Relaxed structures from a DFT study of the Σ55 (9-52)[11-2] symmetric tilt grain boundary in fcc Al

They can include metastable forms and reference structures, such as a clean host or a free molecule. Learned potentials proposed many of the starting structures, and made any amorphous part.

One form of the boundary (Al150), relaxed in r2SCAN:
150
Lattice="4.8924 0 0 1.6308 17.1041 0 0 0 29.3252" pbc="T T T"
Al 2.843 6.63 0.141
Al 3.687 11.432 0.241
Al 4.491 16.224 0.526
Al 3.649 3.971 0.771
Al 4.486 8.788 0.882
Al 5.322 13.596 1.004
Al 4.477 1.338 1.269
Al 5.286 6.152 1.5
Al 1.237 10.953 1.603
Al 2.046 15.766 1.834
Al 1.201 3.508 2.099
Al 2.037 8.316 2.221
Al 2.874 13.133 2.331
Al 2.032 0.88 2.576
Al 2.837 5.672 2.862
Al 3.681 10.475 2.961
Al 4.498 15.301 3.157
Al 3.645 3.039 3.45
Al 4.481 7.841 3.572
Al 5.319 12.656 3.663
Al 4.476 0.426 3.886
Al 5.282 5.21 4.224
Al 1.234 10.006 4.321
Al 2.062 14.84 4.478
Al 1.19 2.586 4.791
Al 2.029 7.383 4.911
Al 2.866 12.196 4.976
Al 3.663 17.093 5.162
Al 2.844 4.73 5.58
Al 3.687 9.518 5.668
Al 4.522 14.325 5.788
Al 3.606 2.159 6.209
Al 4.456 6.946 6.302
Al 5.291 11.749 6.336
Al 6.096 16.64 6.449
Al 5.284 4.245 6.965
Al 1.231 9.036 7.058
Al 2.057 13.818 7.129
Al 1.167 1.651 7.498
Al 2.023 6.442 7.556
Al 2.859 11.244 7.573
Al 3.636 16.074 7.609
Al 3.601 1.153 8.882
Al 2.622 3.837 8.882
Al 4.462 6.018 8.882
Al 3.508 8.656 8.882
Al 5.298 10.862 8.882
Al 4.33 13.468 8.882
Al 6.072 15.624 8.882
Al 2.023 6.442 10.209
Al 2.859 11.244 10.192
Al 3.636 16.074 10.156
Al 1.167 1.651 10.267
Al 2.057 13.818 10.636
Al 1.231 9.036 10.707
Al 5.284 4.245 10.8
Al 6.096 16.64 11.316
Al 5.291 11.749 11.429
Al 4.456 6.946 11.463
Al 3.606 2.159 11.556
Al 4.522 14.325 11.977
Al 3.687 9.518 12.097
Al 2.844 4.73 12.185
Al 3.663 17.093 12.603
Al 2.866 12.196 12.789
Al 2.029 7.383 12.854
Al 1.19 2.586 12.974
Al 2.062 14.84 13.287
Al 1.234 10.006 13.444
Al 5.282 5.21 13.541
Al 4.476 0.426 13.879
Al 5.319 12.656 14.102
Al 4.481 7.841 14.193
Al 3.645 3.039 14.315
Al 4.498 15.301 14.608
Al 3.681 10.475 14.804
Al 2.837 5.672 14.903
Al 2.032 0.88 15.189
Al 2.874 13.133 15.434
Al 2.037 8.316 15.544
Al 1.201 3.508 15.666
Al 2.046 15.766 15.931
Al 1.237 10.953 16.162
Al 5.286 6.152 16.265
Al 4.477 1.338 16.496
Al 5.322 13.596 16.761
Al 4.486 8.788 16.883
Al 3.649 3.971 16.994
Al 4.491 16.224 17.239
Al 3.687 11.432 17.524
Al 2.843 6.63 17.624
Al 2.025 1.803 17.82
Al 2.878 14.065 18.112
Al 2.042 9.263 18.235
Al 1.204 4.448 18.326
Al 2.047 16.678 18.549
Al 1.241 11.894 18.886
Al 5.29 7.098 18.983
Al 4.461 2.264 19.14
Al 5.333 14.518 19.453
Al 3.657 4.908 19.638
Al 4.494 9.721 19.573
Al 2.86 0.012 19.824
Al 3.679 12.374 20.243
Al 2.836 7.586 20.331
Al 2.001 2.779 20.451
Al 2.917 14.945 20.871
Al 1.232 5.355 20.999
Al 2.067 10.158 20.965
Al 0.427 0.464 21.112
Al 1.239 12.859 21.627
Al 5.292 8.068 21.721
Al 4.466 3.286 21.792
Al 3.664 5.86 22.236
Al 4.501 10.662 22.219
Al 5.357 15.453 22.161
Al 2.888 1.03 22.272
Al 0.452 1.48 23.545
Al 2.193 3.636 23.545
Al 1.225 6.242 23.545
Al 3.016 8.448 23.545
Al 2.061 11.086 23.545
Al 3.901 13.267 23.545
Al 2.922 15.951 23.545
Al 2.888 1.03 24.819
Al 3.664 5.86 24.854
Al 4.501 10.662 24.871
Al 5.357 15.453 24.929
Al 4.466 3.286 25.298
Al 5.292 8.068 25.369
Al 1.239 12.859 25.463
Al 0.427 0.464 25.979
Al 1.232 5.355 26.091
Al 2.067 10.158 26.125
Al 2.917 14.945 26.219
Al 2.001 2.779 26.639
Al 2.836 7.586 26.76
Al 3.679 12.374 26.847
Al 2.86 0.012 27.266
Al 3.657 4.908 27.452
Al 4.494 9.721 27.517
Al 5.333 14.518 27.637
Al 4.461 2.264 27.95
Al 5.29 7.098 28.107
Al 1.241 11.894 28.204
Al 2.047 16.678 28.541
Al 1.204 4.448 28.765
Al 2.042 9.263 28.855
Al 2.878 14.065 28.978
Al 2.025 1.803 29.27

One form of the boundary (Al142), relaxed in r2SCAN:
142
Lattice="4.8924 0 0 1.6308 17.1041 0 0 0 27.8068" pbc="T T T"
Al 5.287 13.124 0.207
Al 4.492 0.839 0.286
Al 5.314 5.675 0.414
Al 1.209 10.494 0.763
Al 2.033 15.308 0.903
Al 1.236 3.029 0.963
Al 2.037 7.879 1.202
Al 2.84 12.666 1.569
Al 2.044 0.374 1.655
Al 2.875 5.212 1.751
Al 3.647 10.04 2.103
Al 4.476 14.85 2.239
Al 3.677 2.565 2.279
Al 4.488 7.44 2.472
Al 5.297 12.185 2.92
Al 6.132 16.988 3.004
Al 5.334 4.703 3.068
Al 1.176 9.608 3.516
Al 1.205 2.125 3.647
Al 2.012 14.411 3.626
Al 2.031 6.986 3.764
Al 2.844 11.696 4.304
Al 2.87 4.195 4.408
Al 3.674 16.506 4.397
Al 3.631 9.101 4.811
Al 3.664 1.623 4.889
Al 4.467 6.428 4.925
Al 4.471 13.905 4.877
Al 1.213 1.248 6.2
Al 5.122 3.842 6.2
Al 2.011 5.968 6.2
Al 1.173 8.602 6.2
Al 5.089 11.291 6.2
Al 2.018 13.484 6.2
Al 5.968 16.13 6.2
Al 3.664 1.623 7.51
Al 4.467 6.428 7.474
Al 4.471 13.905 7.523
Al 3.631 9.101 7.588
Al 2.87 4.195 7.991
Al 3.674 16.506 8.002
Al 2.844 11.696 8.095
Al 2.031 6.986 8.635
Al 1.205 2.125 8.752
Al 2.012 14.411 8.773
Al 1.176 9.608 8.884
Al 5.334 4.703 9.332
Al 6.132 16.988 9.395
Al 5.297 12.185 9.479
Al 4.488 7.44 9.927
Al 3.677 2.565 10.12
Al 4.476 14.85 10.16
Al 3.647 10.04 10.296
Al 2.875 5.212 10.649
Al 2.044 0.374 10.745
Al 2.84 12.666 10.83
Al 2.037 7.879 11.197
Al 1.236 3.029 11.437
Al 2.033 15.308 11.496
Al 1.209 10.494 11.636
Al 5.314 5.675 11.985
Al 4.492 0.839 12.113
Al 5.287 13.124 12.192
Al 4.485 8.327 12.507
Al 3.682 3.509 12.769
Al 4.477 15.786 12.842
Al 3.658 10.962 12.983
Al 2.866 6.142 13.32
Al 2.046 1.318 13.461
Al 2.841 13.595 13.533
Al 2.038 8.778 13.796
Al 1.236 3.981 14.111
Al 2.031 16.265 14.19
Al 1.209 11.429 14.318
Al 5.314 6.61 14.666
Al 4.491 1.796 14.807
Al 5.287 14.075 14.866
Al 4.486 9.225 15.106
Al 3.683 4.438 15.473
Al 4.479 16.73 15.558
Al 3.648 11.892 15.654
Al 2.876 7.065 16.007
Al 2.048 2.254 16.143
Al 2.846 14.539 16.183
Al 2.035 9.664 16.376
Al 1.227 4.919 16.823
Al 0.391 0.116 16.907
Al 1.19 12.402 16.971
Al 5.347 7.496 17.419
Al 4.511 2.693 17.529
Al 5.318 14.979 17.55
Al 4.492 10.118 17.667
Al 3.679 5.408 18.207
Al 2.849 0.598 18.3
Al 3.653 12.909 18.311
Al 2.892 8.003 18.715
Al 2.052 3.199 18.78
Al 2.056 10.676 18.828
Al 2.859 15.481 18.792
Al 0.556 0.975 20.103
Al 4.505 3.62 20.103
Al 1.434 5.813 20.103
Al 5.351 8.502 20.103
Al 4.512 11.136 20.103
Al 1.401 13.263 20.103
Al 5.31 15.856 20.103
Al 2.052 3.199 21.426
Al 2.056 10.676 21.378
Al 2.859 15.481 21.414
Al 2.892 8.003 21.491
Al 2.849 0.598 21.906
Al 3.653 12.909 21.895
Al 3.679 5.408 21.999
Al 4.492 10.118 22.539
Al 4.511 2.693 22.677
Al 5.318 14.979 22.656
Al 5.347 7.496 22.787
Al 1.19 12.402 23.235
Al 0.391 0.116 23.299
Al 1.227 4.919 23.383
Al 2.035 9.664 23.83
Al 2.846 14.539 24.023
Al 2.048 2.254 24.063
Al 2.876 7.065 24.199
Al 3.648 11.892 24.552
Al 4.479 16.73 24.648
Al 3.683 4.438 24.733
Al 4.486 9.225 25.1
Al 5.287 14.075 25.34
Al 4.491 1.796 25.399
Al 5.314 6.61 25.54
Al 1.209 11.429 25.888
Al 2.031 16.265 26.016
Al 1.236 3.981 26.095
Al 2.038 8.778 26.41
Al 2.046 1.318 26.745
Al 2.841 13.595 26.673
Al 2.866 6.142 26.886
Al 3.658 10.962 27.223
Al 3.682 3.509 27.437
Al 4.477 15.786 27.364
Al 4.485 8.327 27.699

One form of the boundary (Al146), relaxed in r2SCAN:
146
Lattice="4.8924 0 0 1.6308 17.1041 0 0 0 28.6137" pbc="T T T"
Al 4.482 8.789 0.156
Al 5.293 13.647 0.304
Al 4.49 1.303 0.52
Al 5.307 6.112 0.727
Al 1.217 10.992 0.889
Al 2.033 15.801 1.096
Al 1.231 3.458 1.313
Al 2.041 8.316 1.461
Al 2.844 13.183 1.622
Al 2.037 0.834 1.886
Al 2.862 5.631 2.071
Al 3.671 10.507 2.223
Al 4.473 15.33 2.464
Al 3.676 2.989 2.652
Al 4.492 7.83 2.774
Al 5.285 12.728 2.95
Al 4.478 0.377 3.261
Al 5.31 5.165 3.421
Al 1.236 10.033 3.55
Al 2.016 14.871 3.82
Al 1.226 2.535 3.982
Al 2.041 7.367 4.074
Al 2.838 12.28 4.229
Al 3.668 17.005 4.619
Al 2.874 4.673 4.76
Al 3.699 9.513 4.861
Al 4.429 14.442 5.252
Al 3.652 2.098 5.374
Al 4.464 6.925 5.43
Al 5.272 11.824 5.523
Al 6.11 16.519 6.005
Al 0.417 4.186 6.145
Al 1.237 8.998 6.208
Al 1.221 1.593 6.631
Al 1.988 13.939 6.565
Al 2.028 6.408 6.656
Al 2.813 11.258 6.686
Al 3.662 1.155 7.962
Al 2.702 3.801 7.962
Al 4.467 6.015 7.962
Al 3.516 8.636 7.962
Al 5.247 10.806 7.962
Al 4.423 13.449 7.962
Al 3.415 16.109 7.962
Al 2.813 11.258 9.237
Al 1.221 1.593 9.292
Al 2.028 6.408 9.267
Al 1.988 13.939 9.359
Al 1.237 8.998 9.715
Al 0.417 4.186 9.779
Al 6.11 16.519 9.918
Al 5.272 11.824 10.4
Al 3.652 2.098 10.549
Al 4.464 6.925 10.493
Al 4.429 14.442 10.672
Al 3.699 9.513 11.062
Al 2.874 4.673 11.163
Al 3.668 17.005 11.305
Al 2.838 12.28 11.694
Al 2.041 7.367 11.85
Al 1.226 2.535 11.941
Al 2.016 14.871 12.103
Al 1.236 10.033 12.373
Al 5.31 5.165 12.503
Al 4.478 0.377 12.663
Al 5.285 12.728 12.973
Al 4.492 7.83 13.149
Al 3.676 2.989 13.271
Al 4.473 15.33 13.459
Al 3.671 10.507 13.701
Al 2.862 5.631 13.853
Al 2.037 0.834 14.038
Al 2.844 13.183 14.301
Al 2.041 8.316 14.463
Al 1.231 3.458 14.611
Al 2.033 15.801 14.827
Al 1.217 10.992 15.034
Al 5.307 6.112 15.196
Al 4.49 1.303 15.403
Al 5.293 13.647 15.62
Al 4.482 8.789 15.768
Al 3.679 3.921 15.929
Al 4.487 16.27 16.193
Al 3.661 11.473 16.378
Al 2.852 6.597 16.529
Al 2.051 1.774 16.771
Al 2.848 14.115 16.959
Al 2.031 9.274 17.081
Al 1.238 4.376 17.257
Al 2.045 16.727 17.568
Al 1.213 11.94 17.727
Al 5.287 7.071 17.857
Al 4.507 2.234 18.127
Al 5.298 14.569 18.289
Al 4.483 9.738 18.38
Al 3.685 4.824 18.536
Al 2.855 0.099 18.926
Al 3.649 12.431 19.067
Al 2.824 7.591 19.168
Al 2.094 2.662 19.559
Al 2.059 10.179 19.737
Al 2.871 15.006 19.681
Al 1.251 5.28 19.83
Al 0.413 0.585 20.312
Al 5.286 8.106 20.515
Al 6.106 12.918 20.452
Al 4.535 3.165 20.872
Al 5.302 15.511 20.938
Al 3.71 5.846 20.993
Al 4.495 10.696 20.963
Al 3.108 0.995 22.269
Al 2.1 3.655 22.269
Al 1.277 6.298 22.269
Al 3.007 8.469 22.269
Al 2.056 11.089 22.269
Al 3.821 13.303 22.269
Al 2.861 15.949 22.269
Al 3.71 5.846 23.544
Al 4.495 10.696 23.574
Al 5.302 15.511 23.599
Al 4.535 3.165 23.666
Al 5.286 8.106 24.022
Al 6.106 12.918 24.086
Al 0.413 0.585 24.225
Al 1.251 5.28 24.707
Al 2.059 10.179 24.8
Al 2.871 15.006 24.856
Al 2.094 2.662 24.978
Al 2.824 7.591 25.369
Al 3.649 12.431 25.47
Al 2.855 0.099 25.612
Al 3.685 4.824 26.001
Al 4.483 9.738 26.157
Al 5.298 14.569 26.248
Al 4.507 2.234 26.41
Al 5.287 7.071 26.68
Al 1.213 11.94 26.81
Al 2.045 16.727 26.97
Al 1.238 4.376 27.28
Al 2.031 9.274 27.456
Al 2.848 14.115 27.578
Al 2.051 1.774 27.766
Al 2.852 6.597 28.008
Al 3.661 11.473 28.16
Al 4.487 16.27 28.345
Al 3.679 3.921 28.608

One form of the boundary (Al140), relaxed in r2SCAN:
140
Lattice="4.8924 0 0 1.6308 17.1041 0 0 0 27.3066" pbc="T T T"
Al 5.31 13.568 0.154
Al 4.479 1.33 0.352
Al 5.296 6.156 0.532
Al 1.228 10.948 0.695
Al 2.045 15.774 0.875
Al 1.213 3.536 1.072
Al 2.038 8.313 1.298
Al 2.86 13.095 1.474
Al 2.039 0.85 1.668
Al 2.844 5.688 1.897
Al 3.671 10.483 2.037
Al 4.492 15.284 2.19
Al 3.651 3.074 2.407
Al 4.482 7.879 2.6
Al 5.299 12.635 2.835
Al 4.492 0.379 2.993
Al 5.293 5.218 3.238
Al 1.222 10.021 3.385
Al 2.041 14.807 3.495
Al 1.206 2.609 3.682
Al 2.056 7.403 4
Al 2.859 12.148 4.178
Al 3.696 16.948 4.3
Al 2.814 4.809 4.714
Al 3.651 9.595 4.807
Al 4.457 14.364 4.87
Al 3.616 2.152 5.004
Al 4.524 6.991 5.207
Al 5.29 11.686 5.558
Al 6.121 16.411 5.613
Al 5.268 4.248 5.965
Al 1.134 1.523 6.146
Al 1.224 9.152 6.07
Al 2.031 13.852 6.121
Al 3.596 1.011 7.44
Al 2.63 3.495 7.44
Al 3.63 5.867 7.44
Al 1.234 6.753 7.44
Al 3.66 8.61 7.44
Al 2.679 11.287 7.44
Al 4.48 13.465 7.44
Al 3.442 16.034 7.44
Al 1.134 1.523 8.734
Al 1.224 9.152 8.81
Al 2.031 13.852 8.759
Al 5.268 4.248 8.915
Al 5.29 11.686 9.322
Al 6.121 16.411 9.267
Al 4.524 6.991 9.673
Al 3.616 2.152 9.876
Al 4.457 14.364 10.01
Al 3.651 9.595 10.073
Al 2.814 4.809 10.166
Al 3.696 16.948 10.58
Al 2.859 12.148 10.702
Al 2.056 7.403 10.88
Al 1.206 2.609 11.198
Al 2.041 14.807 11.385
Al 1.222 10.021 11.495
Al 5.293 5.218 11.642
Al 4.492 0.379 11.887
Al 5.299 12.635 12.045
Al 4.482 7.879 12.28
Al 3.651 3.074 12.473
Al 4.492 15.284 12.69
Al 3.671 10.483 12.843
Al 2.844 5.688 12.983
Al 2.039 0.85 13.212
Al 2.86 13.095 13.406
Al 2.038 8.313 13.582
Al 1.213 3.536 13.808
Al 2.045 15.774 14.005
Al 1.228 10.948 14.185
Al 5.296 6.156 14.348
Al 4.479 1.33 14.528
Al 5.31 13.568 14.726
Al 4.485 8.791 14.951
Al 3.664 4.009 15.127
Al 4.484 16.254 15.321
Al 3.679 11.416 15.55
Al 2.852 6.621 15.69
Al 2.031 1.82 15.844
Al 2.873 14.03 16.061
Al 2.041 9.225 16.253
Al 1.224 4.469 16.488
Al 2.031 16.726 16.646
Al 1.23 11.886 16.892
Al 5.301 7.083 17.038
Al 4.482 2.297 17.149
Al 5.317 14.495 17.335
Al 4.467 9.701 17.653
Al 3.664 4.956 17.832
Al 2.827 0.156 17.953
Al 3.709 12.295 18.367
Al 2.066 2.74 18.523
Al 2.873 7.509 18.46
Al 2.907 14.952 18.658
Al 2 10.114 18.86
Al 1.233 5.418 19.211
Al 0.402 0.693 19.267
Al 1.256 12.856 19.619
Al 5.299 7.952 19.723
Al 4.492 3.252 19.775
Al 5.39 15.581 19.8
Al 3.081 1.07 21.093
Al 2.043 3.639 21.093
Al 3.844 5.818 21.093
Al 2.863 8.494 21.093
Al 5.289 10.351 21.093
Al 2.894 11.237 21.093
Al 3.893 13.609 21.093
Al 2.927 16.093 21.093
Al 4.492 3.252 22.412
Al 5.39 15.581 22.387
Al 5.299 7.952 22.463
Al 1.256 12.856 22.568
Al 0.402 0.693 22.92
Al 1.233 5.418 22.975
Al 2 10.114 23.326
Al 2.907 14.952 23.529
Al 2.066 2.74 23.663
Al 2.873 7.509 23.726
Al 3.709 12.295 23.819
Al 2.827 0.156 24.234
Al 3.664 4.956 24.355
Al 4.467 9.701 24.534
Al 5.317 14.495 24.851
Al 4.482 2.297 25.038
Al 5.301 7.083 25.149
Al 1.23 11.886 25.295
Al 2.031 16.726 25.54
Al 1.224 4.469 25.699
Al 2.041 9.225 25.934
Al 2.873 14.03 26.126
Al 2.031 1.82 26.343
Al 2.852 6.621 26.497
Al 3.679 11.416 26.636
Al 4.484 16.254 26.865
Al 3.664 4.009 27.059
Al 4.485 8.791 27.235

One form of the boundary (Al140), relaxed in r2SCAN:
140
Lattice="4.8924 0 0 1.6308 17.1041 0 0 0 27.4988" pbc="T T T"
Al 5.301 13.584 0.196
Al 4.487 1.319 0.293
Al 5.301 6.146 0.455
Al 1.222 10.958 0.724
Al 2.036 15.785 0.885
Al 1.222 3.52 0.983
Al 2.038 8.33 1.222
Al 2.851 13.111 1.539
Al 2.038 0.845 1.636
Al 2.858 5.679 1.764
Al 3.667 10.48 2.086
Al 4.484 15.307 2.219
Al 3.667 3.038 2.294
Al 4.484 7.862 2.594
Al 5.298 12.651 2.886
Al 4.49 0.374 2.988
Al 5.297 5.209 3.139
Al 1.214 10.035 3.416
Al 2.034 14.847 3.547
Al 1.2 2.603 3.63
Al 2.044 7.434 3.802
Al 2.867 12.161 4.237
Al 3.685 16.99 4.332
Al 2.854 4.686 4.418
Al 3.638 9.582 4.835
Al 3.651 2.142 4.945
Al 4.466 14.41 4.913
Al 4.484 6.921 5.211
Al 5.31 11.672 5.627
Al 6.12 16.498 5.72
Al 5.158 4.287 5.986
Al 1.195 9.079 6.099
Al 1.211 1.667 6.169
Al 2.033 6.406 6.223
Al 2.032 13.895 6.152
Al 3.648 1.275 7.464
Al 2.702 3.905 7.464
Al 3.643 8.467 7.464
Al 2.729 11.226 7.464
Al 4.465 13.493 7.464
Al 3.538 16.145 7.464
Al 2.033 6.406 8.704
Al 1.211 1.667 8.759
Al 1.195 9.079 8.829
Al 2.032 13.895 8.776
Al 5.158 4.287 8.942
Al 6.12 16.498 9.208
Al 5.31 11.672 9.301
Al 4.484 6.921 9.717
Al 3.651 2.142 9.982
Al 4.466 14.41 10.015
Al 3.638 9.582 10.092
Al 2.854 4.686 10.509
Al 3.685 16.99 10.596
Al 2.867 12.161 10.691
Al 2.044 7.434 11.125
Al 1.2 2.603 11.297
Al 2.034 14.847 11.38
Al 1.214 10.035 11.512
Al 5.297 5.209 11.789
Al 4.49 0.374 11.939
Al 5.298 12.651 12.042
Al 4.484 7.862 12.334
Al 3.667 3.038 12.634
Al 4.484 15.307 12.709
Al 3.667 10.48 12.842
Al 2.858 5.679 13.164
Al 2.038 0.845 13.292
Al 2.851 13.111 13.389
Al 2.038 8.33 13.706
Al 1.222 3.52 13.945
Al 2.036 15.785 14.043
Al 1.222 10.958 14.204
Al 5.301 6.146 14.473
Al 4.487 1.319 14.634
Al 5.301 13.584 14.732
Al 4.485 8.774 14.971
Al 3.672 3.993 15.288
Al 4.485 16.259 15.385
Al 3.665 11.425 15.514
Al 2.856 6.624 15.835
Al 2.039 1.797 15.968
Al 2.857 14.066 16.043
Al 2.04 9.242 16.343
Al 1.225 4.453 16.635
Al 2.034 16.73 16.738
Al 1.226 11.895 16.888
Al 5.309 7.069 17.165
Al 4.489 2.258 17.297
Al 5.323 14.501 17.38
Al 4.479 9.67 17.552
Al 3.656 4.943 17.986
Al 2.839 0.114 18.081
Al 3.669 12.418 18.168
Al 2.885 7.522 18.585
Al 2.057 2.694 18.662
Al 2.872 14.962 18.695
Al 2.039 10.183 18.96
Al 1.213 5.433 19.376
Al 0.404 0.606 19.47
Al 1.365 12.817 19.735
Al 5.328 8.025 19.848
Al 4.492 3.209 19.901
Al 5.312 15.438 19.918
Al 4.491 10.698 19.973
Al 2.985 0.959 21.213
Al 2.058 3.611 21.213
Al 3.794 5.878 21.213
Al 2.88 8.637 21.213
Al 3.821 13.199 21.213
Al 2.875 15.829 21.213
Al 4.492 3.209 22.525
Al 4.491 10.698 22.454
Al 5.312 15.438 22.508
Al 5.328 8.025 22.579
Al 1.365 12.817 22.692
Al 0.404 0.606 22.957
Al 1.213 5.433 23.051
Al 2.039 10.183 23.466
Al 2.872 14.962 23.732
Al 2.057 2.694 23.764
Al 2.885 7.522 23.842
Al 2.839 0.114 24.345
Al 3.669 12.418 24.259
Al 3.656 4.943 24.44
Al 4.479 9.67 24.875
Al 5.323 14.501 25.047
Al 4.489 2.258 25.13
Al 5.309 7.069 25.261
Al 1.226 11.895 25.538
Al 2.034 16.73 25.689
Al 1.225 4.453 25.792
Al 2.04 9.242 26.083
Al 2.857 14.066 26.384
Al 2.039 1.797 26.459
Al 2.856 6.624 26.591
Al 3.665 11.425 26.913
Al 4.485 16.259 27.042
Al 3.672 3.993 27.139
Al 4.485 8.774 27.455

The cleaved cell (Al150), relaxed in r2SCAN:
150
Lattice="4.8924 0 0 1.6308 17.1041 0 0 0 42.3252" pbc="T T F"
Al 6.092 15.729 6.896
Al 5.292 10.915 7.077
Al 4.481 6.101 7.243
Al 3.714 1.235 7.382
Al 4.573 13.534 7.55
Al 3.772 8.719 7.726
Al 2.971 3.89 7.881
Al 3.647 16.197 8.028
Al 2.851 11.362 8.213
Al 2.039 6.547 8.378
Al 1.268 1.725 8.557
Al 2.118 13.952 8.836
Al 1.316 9.147 9.013
Al 0.506 4.32 9.172
Al 6.137 16.622 9.48
Al 5.324 11.801 9.67
Al 4.512 6.981 9.837
Al 3.71 2.164 10.002
Al 4.512 14.445 10.192
Al 3.707 9.617 10.39
Al 2.889 4.807 10.553
Al 3.677 17.067 10.744
Al 2.876 12.233 10.961
Al 2.061 7.424 11.125
Al 1.253 2.586 11.291
Al 2.06 14.853 11.518
Al 1.249 10.053 11.712
Al 5.321 5.232 11.875
Al 4.498 0.418 12.108
Al 5.317 12.702 12.325
Al 4.503 7.895 12.492
Al 3.68 3.071 12.652
Al 4.488 15.335 12.86
Al 3.683 10.536 13.086
Al 2.86 5.724 13.242
Al 2.045 0.886 13.419
Al 2.872 13.168 13.662
Al 2.052 8.365 13.824
Al 1.234 3.533 13.972
Al 2.058 15.789 14.194
Al 1.246 11.005 14.438
Al 5.314 6.195 14.579
Al 4.498 1.354 14.764
Al 5.32 13.631 15.018
Al 4.498 8.839 15.176
Al 3.678 4.007 15.311
Al 4.504 16.256 15.507
Al 3.693 11.482 15.801
Al 2.861 6.679 15.933
Al 2.043 1.827 16.089
Al 2.878 14.096 16.369
Al 2.05 9.306 16.522
Al 1.229 4.477 16.624
Al 2.063 16.703 16.824
Al 1.248 11.936 17.165
Al 5.304 7.14 17.285
Al 4.481 2.288 17.43
Al 5.333 14.546 17.73
Al 3.675 4.939 17.938
Al 4.498 9.757 17.867
Al 2.869 0.04 18.106
Al 3.68 12.411 18.53
Al 2.844 7.625 18.633
Al 2.017 2.804 18.734
Al 2.911 14.977 19.134
Al 2.054 10.193 19.239
Al 1.234 5.38 19.281
Al 0.428 0.49 19.39
Al 1.24 12.883 19.926
Al 5.303 8.096 20.043
Al 4.483 3.306 20.101
Al 5.346 15.482 20.441
Al 3.659 5.885 20.524
Al 4.481 10.689 20.501
Al 2.882 1.055 20.557
Al 0.435 1.454 21.839
Al 2.177 3.625 21.834
Al 1.211 6.218 21.832
Al 2.987 8.447 21.824
Al 2.035 11.085 21.834
Al 3.903 13.252 21.806
Al 2.908 15.934 21.832
Al 2.869 0.974 23.105
Al 3.649 5.818 23.139
Al 4.468 10.637 23.16
Al 5.34 15.414 23.225
Al 4.437 3.239 23.596
Al 5.257 8.04 23.65
Al 6.085 12.825 23.77
Al 0.408 0.421 24.27
Al 1.214 5.306 24.367
Al 2.033 10.12 24.407
Al 2.89 14.897 24.511
Al 1.98 2.723 24.921
Al 2.805 7.548 25.033
Al 3.639 12.33 25.148
Al 4.469 17.069 25.561
Al 3.635 4.862 25.73
Al 4.455 9.677 25.8
Al 5.291 14.471 25.942
Al 4.433 2.209 26.242
Al 5.256 7.06 26.375
Al 1.197 11.852 26.503
Al 2.018 16.624 26.838
Al 1.177 4.398 27.029
Al 1.996 9.221 27.136
Al 2.828 14.014 27.292
Al 1.992 1.74 27.566
Al 2.81 6.583 27.738
Al 3.64 11.385 27.868
Al 4.453 16.162 28.156
Al 3.62 3.911 28.371
Al 4.44 8.742 28.498
Al 5.265 13.537 28.66
Al 4.433 1.262 28.909
Al 5.245 6.103 29.083
Al 1.182 10.908 29.228
Al 1.988 15.701 29.474
Al 1.172 3.447 29.679
Al 1.998 8.267 29.825
Al 2.818 13.069 29.988
Al 1.994 0.79 30.222
Al 2.808 5.608 30.452
Al 3.633 10.423 30.605
Al 4.447 15.215 30.814
Al 3.634 2.958 31.042
Al 4.444 7.793 31.199
Al 5.262 12.596 31.36
Al 4.432 0.328 31.583
Al 5.269 5.178 31.776
Al 1.197 9.983 31.932
Al 2.004 14.804 32.135
Al 1.196 2.533 32.327
Al 1.998 7.347 32.489
Al 2.813 12.164 32.65
Al 3.622 16.987 32.846
Al 2.877 4.69 33.154
Al 3.69 9.51 33.306
Al 4.497 14.309 33.492
Al 3.644 2.093 33.767
Al 4.413 6.911 33.954
Al 5.233 11.719 34.113
Al 6.028 16.557 34.293
Al 0.454 4.257 34.447
Al 1.257 9.083 34.6
Al 2.062 13.896 34.777
Al 1.193 1.603 34.947
Al 1.961 6.469 35.089
Al 2.783 11.276 35.247
Al 3.58 16.096 35.429
